Relaxed structures: Cr(110) on Ti-ended Ti2AlN(0001) (211 MAX structure)

The metal film is strained to fit the substrate, and the learned potential PET-MAD placed it. DFT then relaxed the substrate's upper half and the film's two nearest planes, with the rest of the film rigid.

The substrate's slab alone (20 Al, 20 N and 40 Ti atoms), relaxed in r2SCAN+rVV10:
80
Lattice="0 5.1458 0 -14.8546 0 0 0 0 30.5295" pbc="T T F"
Al -11.884 1.715 5.5
Al -8.913 1.715 5.5
Al -5.942 1.715 5.5
Al -2.971 1.715 5.5
Al 0 1.715 5.5
Al -13.369 4.288 5.5
Al -10.398 4.288 5.5
Al -7.427 4.288 5.5
Al -4.456 4.288 5.5
Al -1.485 4.288 5.5
Ti -13.369 0.858 7.725
Ti -10.398 0.858 7.725
Ti -7.427 0.858 7.725
Ti -4.456 0.858 7.725
Ti -1.485 0.858 7.725
Ti -11.884 3.43 7.725
Ti -8.913 3.43 7.725
Ti -5.942 3.43 7.725
Ti -2.971 3.43 7.725
Ti 0 3.43 7.725
N -11.884 0 8.906
N -8.913 0 8.906
N -5.942 0 8.906
N -2.971 0 8.906
N 0 0 8.906
N -13.369 2.573 8.906
N -10.398 2.573 8.906
N -7.427 2.573 8.906
N -4.456 2.573 8.906
N -1.485 2.573 8.906
Ti -11.884 1.715 10.068
Ti -8.913 1.715 10.068
Ti -5.942 1.715 10.068
Ti -2.971 1.715 10.068
Ti 0 1.715 10.068
Ti -13.369 4.288 10.068
Ti -10.398 4.288 10.068
Ti -7.427 4.288 10.068
Ti -4.456 4.288 10.068
Ti -1.486 4.288 10.068
Al -13.369 0.858 12.303
Al -10.398 0.858 12.303
Al -7.427 0.858 12.303
Al -4.456 0.858 12.303
Al -1.485 0.858 12.303
Al -11.884 3.431 12.303
Al -8.913 3.431 12.303
Al -5.942 3.431 12.303
Al -2.971 3.431 12.303
Al 0 3.431 12.303
Ti -11.886 1.714 14.547
Ti -8.915 1.714 14.547
Ti -5.944 1.714 14.547
Ti -2.973 1.714 14.547
Ti -0.002 1.714 14.547
Ti -13.371 4.287 14.547
Ti -10.4 4.287 14.547
Ti -7.429 4.287 14.547
Ti -4.458 4.287 14.547
Ti -1.487 4.287 14.547
N -13.371 2.571 15.709
N -10.4 2.571 15.709
N -7.429 2.571 15.709
N -4.459 2.571 15.709
N -1.488 2.571 15.709
N -11.886 5.144 15.709
N -8.915 5.144 15.709
N -5.944 5.144 15.709
N -2.973 5.144 15.709
N -0.002 5.144 15.709
Ti -13.371 0.856 16.838
Ti -10.4 0.856 16.838
Ti -7.429 0.856 16.838
Ti -4.458 0.856 16.838
Ti -1.487 0.856 16.838
Ti -11.886 3.429 16.838
Ti -8.915 3.429 16.838
Ti -5.944 3.429 16.838
Ti -2.973 3.429 16.838
Ti -0.002 3.429 16.838

The strained film alone (48 Cr atoms), relaxed in r2SCAN+rVV10:
48
Lattice="0 5.1458 0 -14.8546 0 0 0 0 30.5295" pbc="T T F"
Cr -7.673 0.211 19.131
Cr -0.245 0.211 19.131
Cr -10.148 1.069 19.131
Cr -2.721 1.069 19.131
Cr -12.624 1.926 19.131
Cr -5.197 1.926 19.131
Cr -7.673 2.784 19.131
Cr -0.245 2.784 19.131
Cr -10.148 3.642 19.131
Cr -2.721 3.642 19.131
Cr -12.624 4.499 19.131
Cr -5.197 4.499 19.131
Cr -11.386 0.211 21.202
Cr -3.959 0.211 21.202
Cr -13.862 1.069 21.202
Cr -6.435 1.069 21.202
Cr -8.911 1.926 21.202
Cr -1.483 1.926 21.202
Cr -11.386 2.784 21.202
Cr -3.959 2.784 21.202
Cr -13.862 3.642 21.202
Cr -6.435 3.642 21.202
Cr -8.911 4.499 21.202
Cr -1.483 4.499 21.202
Cr -7.673 0.211 23.279
Cr -0.245 0.211 23.279
Cr -10.149 1.068 23.279
Cr -2.721 1.068 23.279
Cr -12.624 1.926 23.279
Cr -5.197 1.926 23.279
Cr -7.673 2.784 23.279
Cr -0.246 2.784 23.279
Cr -10.149 3.641 23.279
Cr -2.721 3.641 23.279
Cr -12.624 4.499 23.279
Cr -5.197 4.499 23.279
Cr -11.386 0.211 25.362
Cr -3.959 0.211 25.362
Cr -13.862 1.068 25.362
Cr -6.435 1.068 25.362
Cr -8.911 1.926 25.362
Cr -1.483 1.926 25.362
Cr -11.386 2.784 25.362
Cr -3.959 2.784 25.362
Cr -13.862 3.641 25.362
Cr -6.435 3.641 25.362
Cr -8.911 4.499 25.362
Cr -1.484 4.499 25.362
